Relaxed structures from a DFT study of Te on N's site at the I2 stacking fault on (0001) in AlN (P63mc)

They can include metastable forms and reference structures, such as a clean host or a free molecule. Learned potentials proposed many of the starting structures, and made any amorphous part.

A guest at one site (Al120N119Te, charge +1), relaxed in r2SCAN:
240
Lattice="9.3213 -5.3817 0 0 10.7633 0 -1.5536 -0.8969 24.9637" pbc="T T T"
Te 0.001 0.001 1.7
N 6.215 0.001 1.834
N 3.108 5.382 1.834
N 4.681 -2.702 1.858
N 7.735 -2.595 1.855
N 3.207 -0.018 1.855
N 7.703 2.615 1.855
N 4.641 2.68 1.858
N 1.588 2.787 1.855
N 0.001 5.405 1.858
N 6.115 5.364 1.855
N 1.62 7.996 1.855
Al 6.23 -3.596 2.464
Al 4.736 -0.917 2.457
Al 7.749 -0.822 2.457
Al 6.16 1.74 2.457
Al 3.093 1.786 2.464
Al 4.587 4.465 2.457
Al 1.574 4.56 2.457
Al 3.163 7.122 2.457
Al 0.001 7.193 2.464
Al 1.918 -1.106 2.623
Al 0.001 2.215 2.623
Al 7.404 4.275 2.623
N 6.223 -3.592 4.366
N 1.608 -0.928 4.442
N 4.672 -0.901 4.36
N 7.767 -0.885 4.36
N 3.1 1.79 4.366
N 6.205 1.788 4.36
N 0.001 1.857 4.442
N 1.555 4.497 4.36
N 4.65 4.48 4.36
N 7.714 4.454 4.442
N 0.001 7.185 4.366
N 3.117 7.169 4.36
Al 0.001 0.001 4.942
Al 4.665 -2.693 4.971
Al 7.742 -2.667 5.013
Al 3.141 0.012 5.013
Al 6.215 0.001 4.979
Al 1.581 2.715 5.013
Al 4.657 2.689 4.971
Al 7.761 2.657 5.013
Al 0.001 5.387 4.971
Al 3.108 5.382 4.979
Al 6.181 5.393 5.013
Al 1.561 8.038 5.013
N 0 0.001 6.841
N 4.659 -2.689 6.862
N 7.757 -2.683 6.886
N 3.12 0.007 6.886
N 6.215 0.001 6.865
N 1.566 2.699 6.886
N 4.663 2.692 6.862
N 7.768 2.678 6.886
N 0.001 5.38 6.862
N 3.108 5.382 6.865
N 6.203 5.389 6.886
N 1.554 8.06 6.886
Al 6.207 -3.583 7.484
Al 1.554 -0.896 7.459
Al 4.667 -0.9 7.477
Al 7.768 -0.89 7.477
Al 0.001 1.794 7.459
Al 3.115 1.799 7.483
Al 6.209 1.791 7.477
Al 1.554 4.492 7.477
Al 4.656 4.482 7.477
Al 7.769 4.485 7.459
Al 0 7.167 7.484
Al 3.113 7.173 7.477
N 1.553 -0.896 9.349
N 0.001 1.793 9.349
N 7.769 4.486 9.35
N 6.213 -3.586 9.365
N 4.664 -0.899 9.361
N 7.769 -0.893 9.361
N 3.11 1.796 9.365
N 6.211 1.793 9.361
N 1.553 4.489 9.361
N 4.659 4.483 9.361
N 0 7.174 9.365
N 3.111 7.175 9.361
Al 4.661 -2.691 9.962
Al 7.77 -2.691 9.953
Al 0.001 0.001 9.95
Al 3.107 -0.001 9.953
Al 6.215 0 9.96
Al 1.553 2.691 9.953
Al 4.661 2.691 9.962
Al 7.767 2.693 9.953
Al 0 5.383 9.962
Al 3.108 5.383 9.96
Al 6.215 5.381 9.953
Al 1.555 8.075 9.953
N 4.661 -2.691 11.86
N 7.769 -2.691 11.854
N 0 0 11.852
N 3.107 0 11.854
N 6.215 0 11.859
N 1.554 2.691 11.854
N 4.662 2.692 11.86
N 7.768 2.692 11.855
N 0 5.382 11.86
N 3.108 5.383 11.859
N 6.215 5.381 11.855
N 1.554 8.075 11.854
Al 7.769 -4.485 12.46
Al 3.106 -1.792 12.46
Al 6.216 -1.795 12.461
Al 1.553 0.897 12.459
Al 4.661 0.897 12.461
Al 7.768 0.899 12.463
Al 0.001 3.587 12.46
Al 3.107 3.589 12.461
Al 6.216 3.589 12.463
Al 1.553 6.281 12.461
Al 4.663 6.278 12.463
Al 0 8.971 12.46
N 7.769 -4.486 14.364
N 3.106 -1.792 14.362
N 6.215 -1.796 14.362
N 1.552 0.897 14.363
N 4.662 0.898 14.362
N 7.768 0.9 14.366
N 0.001 3.586 14.362
N 3.109 3.589 14.362
N 6.216 3.589 14.367
N 1.552 6.281 14.362
N 4.663 6.278 14.366
N -0.001 8.971 14.364
Al 6.217 -3.588 14.965
Al 1.552 -0.898 14.965
Al 4.661 -0.897 14.959
Al 7.769 -0.897 14.958
Al -0.001 1.794 14.965
Al 3.108 1.794 14.958
Al 6.214 1.796 14.966
Al 1.554 4.486 14.959
Al 4.663 4.484 14.966
Al 7.769 4.485 14.969
Al 0.001 7.179 14.965
Al 3.108 7.176 14.958
N 4.661 -0.897 16.848
N 7.768 -0.896 16.847
N 3.107 1.794 16.846
N 1.554 4.485 16.848
N 3.108 7.176 16.847
N 6.219 -3.588 16.861
N 1.551 -0.899 16.861
N -0.003 1.793 16.861
N 6.213 1.798 16.861
N 4.664 4.482 16.861
N 7.768 4.485 16.868
N 0.002 7.18 16.861
Al 3.111 -1.796 17.434
Al 6.216 -1.789 17.434
Al 1.557 0.899 17.432
Al 4.657 0.896 17.434
Al 7.768 0.894 17.432
Al 0 3.593 17.434
Al 3.104 3.585 17.434
Al 1.558 6.278 17.434
Al 4.658 6.281 17.432
Al 7.768 -4.486 17.453
Al 6.217 3.589 17.453
Al -0.001 8.971 17.453
N 3.114 -1.798 19.326
N 6.215 -1.785 19.326
N 1.561 0.901 19.321
N 4.654 0.894 19.326
N 7.768 0.89 19.321
N 0 3.596 19.326
N 3.101 3.584 19.326
N 1.561 6.276 19.326
N 4.655 6.283 19.321
N 7.768 -4.488 19.366
N 6.218 3.59 19.366
N -0.003 8.972 19.366
Al 6.196 -3.574 19.9
Al 1.574 -0.887 19.9
Al 4.661 -0.896 19.919
Al 7.768 -0.898 19.921
Al 0.019 1.807 19.9
Al 3.109 1.795 19.921
Al 6.213 1.772 19.9
Al 1.554 4.485 19.919
Al 4.641 4.495 19.9
Al 0.002 7.154 19.9
Al 3.106 7.177 19.921
Al 7.768 4.485 19.951
N 6.184 -3.563 21.787
N 1.59 -0.882 21.787
N 4.661 -0.896 21.817
N 7.768 -0.898 21.821
N 0.031 1.818 21.787
N 3.109 1.795 21.821
N 6.209 1.756 21.787
N 1.554 4.485 21.817
N 4.625 4.5 21.787
N 0.006 7.138 21.787
N 3.106 7.177 21.821
N 7.768 4.485 21.929
Al 7.768 -4.378 22.312
Al 6.123 3.535 22.312
Al 0.092 8.917 22.312
Al 3.121 -1.796 22.41
Al 6.21 -1.78 22.41
Al 1.558 0.9 22.41
Al 4.652 0.887 22.41
Al 7.768 0.893 22.41
Al 0.005 3.602 22.41
Al 3.094 3.585 22.41
Al 1.564 6.269 22.41
Al 4.658 6.281 22.41
N 7.768 -4.4 24.182
N 6.142 3.546 24.182
Al 7.768 4.485 24.189
N 0.073 8.928 24.182
N 3.12 -1.803 24.31
N 6.217 -1.778 24.31
N 1.538 0.888 24.322
N 4.647 0.892 24.31
N 7.768 0.916 24.322
N -0.002 3.604 24.31
N 3.096 3.578 24.31
N 1.569 6.274 24.31
N 4.677 6.27 24.322
Al 6.225 -3.571 24.897
Al 1.563 -0.913 24.897
Al 4.661 -0.896 24.899
Al 7.768 -0.883 24.911
Al -0.01 1.81 24.897
Al 3.096 1.788 24.911
Al 6.196 1.795 24.897
Al 1.554 4.485 24.899
Al 4.653 4.468 24.897
Al 0.019 7.177 24.897
Al 3.119 7.169 24.911

A guest at one site (Al120N119Te, charge +1), relaxed in r2SCAN:
240
Lattice="9.3213 -5.3817 0 0 10.7633 0 -1.5536 -0.8969 24.9637" pbc="T T T"
Al 3.107 -0.421 0.131
Al 1.189 2.901 0.131
Al 5.024 2.901 0.131
N 4.661 -2.703 1.868
N 7.757 -2.686 1.868
N 0.008 0.004 1.875
N 6.206 0.004 1.875
N 7.778 2.696 1.868
N -0.01 5.388 1.868
N 3.107 5.372 1.875
N 6.224 5.388 1.868
N 1.552 8.06 1.868
N 3.107 -0.063 1.95
N 1.499 2.722 1.95
N 4.715 2.722 1.95
Al 6.214 -3.588 2.487
Al 1.527 -0.921 2.521
Al 4.687 -0.921 2.521
Al 7.764 -0.895 2.479
Al -0.034 1.782 2.521
Al 3.107 1.794 2.451
Al 6.248 1.783 2.521
Al 1.546 4.519 2.521
Al 4.668 4.519 2.521
Al 7.772 4.487 2.479
Al 0 7.175 2.487
Al 3.107 7.171 2.479
N 3.107 1.794 4.349
N 6.214 -3.588 4.373
N 1.542 -0.904 4.394
N 4.672 -0.904 4.394
N 7.769 -0.898 4.37
N -0.012 1.787 4.394
N 6.226 1.787 4.394
N 1.553 4.498 4.394
N 4.661 4.498 4.394
N 7.766 4.484 4.37
N 0 7.175 4.373
N 3.107 7.177 4.37
Al 4.66 -2.697 4.985
Al 7.762 -2.688 4.985
Al -0.008 -0.005 4.992
Al 3.107 0 4.967
Al 6.222 -0.005 4.992
Al 1.554 2.69 4.967
Al 4.66 2.69 4.967
Al 7.773 2.694 4.985
Al -0.006 5.384 4.985
Al 3.107 5.39 4.992
Al 6.22 5.385 4.985
Al 1.553 8.066 4.985
N 4.66 -2.694 6.869
N 7.765 -2.689 6.869
N -0.002 -0.001 6.873
N 3.107 0.001 6.857
N 6.216 -0.001 6.872
N 1.554 2.69 6.857
N 4.659 2.69 6.857
N 7.77 2.693 6.869
N -0.003 5.382 6.869
N 3.107 5.384 6.872
N 6.218 5.383 6.869
N 1.554 8.069 6.869
Al 6.214 -3.588 7.467
Al 1.555 -0.897 7.461
Al 4.658 -0.897 7.46
Al 7.767 -0.897 7.469
Al 0.001 1.795 7.461
Al 3.107 1.793 7.458
Al 6.213 1.795 7.46
Al 1.552 4.482 7.46
Al 4.662 4.483 7.46
Al 7.768 4.485 7.47
Al 0 7.175 7.467
Al 3.107 7.175 7.469
N 4.658 -0.896 9.349
N 3.107 1.793 9.348
N 6.214 1.795 9.349
N 1.553 4.482 9.349
N 4.662 4.484 9.349
N 6.213 -3.587 9.354
N 1.554 -0.897 9.35
N 7.767 -0.897 9.355
N 0.001 1.794 9.35
N 7.769 4.485 9.355
N 0 7.174 9.354
N 3.106 7.175 9.355
Al 4.659 -2.69 9.944
Al 7.768 -2.691 9.945
Al 0.001 0.001 9.946
Al 3.106 0.001 9.945
Al 6.212 0.001 9.941
Al 1.554 2.69 9.945
Al 4.66 2.69 9.942
Al 7.768 2.691 9.944
Al 0 5.38 9.944
Al 3.107 5.379 9.941
Al 6.214 5.382 9.944
Al 1.553 8.073 9.945
N 4.658 -2.689 11.846
N 7.768 -2.691 11.847
N 6.212 0.002 11.845
N 4.66 2.691 11.845
N 7.77 2.691 11.846
N 0 5.378 11.846
N 3.107 5.378 11.845
N 6.216 5.383 11.846
N 1.553 8.073 11.847
N 0.001 0.001 11.851
N 3.106 0.001 11.85
N 1.554 2.689 11.85
Al 6.213 -1.793 12.442
Al 4.659 0.899 12.449
Al 7.768 0.896 12.443
Al 3.108 3.585 12.449
Al 6.215 3.588 12.442
Al 1.554 6.277 12.442
Al 4.66 6.279 12.443
Al 7.769 -4.483 12.45
Al 3.105 -1.793 12.45
Al 1.553 0.897 12.455
Al -0.001 3.585 12.45
Al 0.002 8.969 12.45
N 6.213 -1.793 14.344
N 7.768 0.896 14.346
N 6.215 3.588 14.344
N 1.554 6.277 14.344
N 4.66 6.278 14.346
N 7.77 -4.482 14.359
N 3.103 -1.793 14.359
N 1.553 0.897 14.367
N 4.658 0.9 14.358
N -0.001 3.584 14.359
N 3.108 3.584 14.358
N 0.003 8.97 14.359
Al 6.21 -3.585 14.944
Al 4.663 -0.899 14.942
Al 7.763 -0.895 14.944
Al 6.218 1.797 14.944
Al 1.554 4.488 14.942
Al 4.665 4.486 14.944
Al 7.765 4.483 14.943
Al 0.001 7.17 14.944
Al 3.106 7.17 14.944
Al 1.553 -0.895 14.963
Al 0.001 1.793 14.963
Al 3.105 1.793 14.963
N 6.207 -3.583 16.836
N 4.667 -0.901 16.831
N 7.76 -0.894 16.836
N 6.221 1.798 16.836
N 1.553 4.492 16.831
N 4.668 4.488 16.836
N 7.761 4.481 16.831
N 0 7.167 16.836
N 3.106 7.167 16.836
N 1.553 -0.893 16.875
N 0.003 1.792 16.875
N 3.104 1.792 16.875
Al 7.747 -4.495 17.409
Al 3.125 -1.807 17.409
Al 6.215 -1.795 17.43
Al 4.681 0.887 17.409
Al 7.768 0.897 17.428
Al -0.002 3.61 17.409
Al 3.109 3.61 17.409
Al 6.213 3.587 17.43
Al 1.553 6.28 17.43
Al 4.66 6.278 17.428
Al -0.019 8.956 17.409
Al 1.553 0.897 17.459
N 7.732 -4.499 19.296
N 3.137 -1.818 19.296
N 6.216 -1.795 19.33
N 4.696 0.882 19.296
N 7.768 0.897 19.326
N -0.006 3.626 19.296
N 3.112 3.626 19.296
N 6.212 3.587 19.33
N 1.553 6.28 19.33
N 4.66 6.278 19.326
N -0.031 8.945 19.296
N 1.553 0.897 19.438
Al 1.553 -1.003 19.82
Al -0.092 1.847 19.821
Al 3.199 1.847 19.821
Al 6.2 -3.585 19.919
Al 4.664 -0.899 19.919
Al 7.758 -0.887 19.919
Al 6.228 1.797 19.919
Al 1.553 4.488 19.919
Al 4.67 4.495 19.919
Al 7.764 4.482 19.919
Al -0.004 7.162 19.919
Al 3.111 7.162 19.919
N 1.553 -0.981 21.691
Al 1.553 0.897 21.698
N -0.073 1.836 21.691
N 3.18 1.836 21.691
N 6.202 -3.578 21.819
N 4.644 -0.888 21.831
N 7.753 -0.892 21.819
N 6.226 1.804 21.819
N 1.553 4.466 21.831
N 4.675 4.49 21.819
N 7.784 4.494 21.831
N 0.002 7.16 21.819
N 3.104 7.16 21.819
Al 7.759 -4.468 22.406
Al 3.097 -1.81 22.406
Al 6.202 -1.787 22.42
Al 4.669 0.914 22.406
Al 7.768 0.897 22.408
Al -0.019 3.587 22.406
Al 3.126 3.587 22.406
Al 6.226 3.594 22.42
Al 1.553 6.265 22.42
Al 4.66 6.278 22.408
Al 0.01 8.953 22.406
Te 1.553 0.897 24.172
N 7.668 -4.466 24.327
N 3.141 -1.889 24.327
N 6.194 -1.783 24.33
N 4.76 0.915 24.327
N 7.768 0.897 24.306
N 6.234 3.599 24.33
N -0.066 3.664 24.327
N 3.173 3.664 24.327
N 1.553 6.255 24.33
N 4.66 6.278 24.306
N -0.034 8.874 24.327
Al 6.14 -3.568 24.929
Al -1.539 -0.889 24.936
Al 4.646 -0.889 24.936
Al 7.713 -0.843 24.929
Al 6.288 1.814 24.929
Al 1.553 4.467 24.936
Al 4.715 4.539 24.929
Al -0.02 7.101 24.929
Al 3.126 7.101 24.929
